Relaxed crystal structures

Mg4CdSe5 (Cmc21), relaxed in r2SCAN+rVV10:
{"group": "Cmc2_1", "cell": {"a": 4.228, "b": 36.579, "c": 6.84}, "sites": [["Mg", "4a", 0, 0.0662, -0.0011], ["Mg", "4a", 0, 0.2657, 0.0005], ["Mg", "4a", 0, 0.4675, 0], ["Mg", "4a", 0, 0.6668, -0.0023], ["Cd", "4a", 0, 0.8672, 1.0011], ["Se", "4a", 0, 0.0645, 0.3747], ["Se", "4a", 0, 0.2669, 0.3763], ["Se", "4a", 0, 0.4663, 0.3758], ["Se", "4a", 0, 0.6686, 0.3725], ["Se", "4a", 0, 0.867, 0.3882]]}
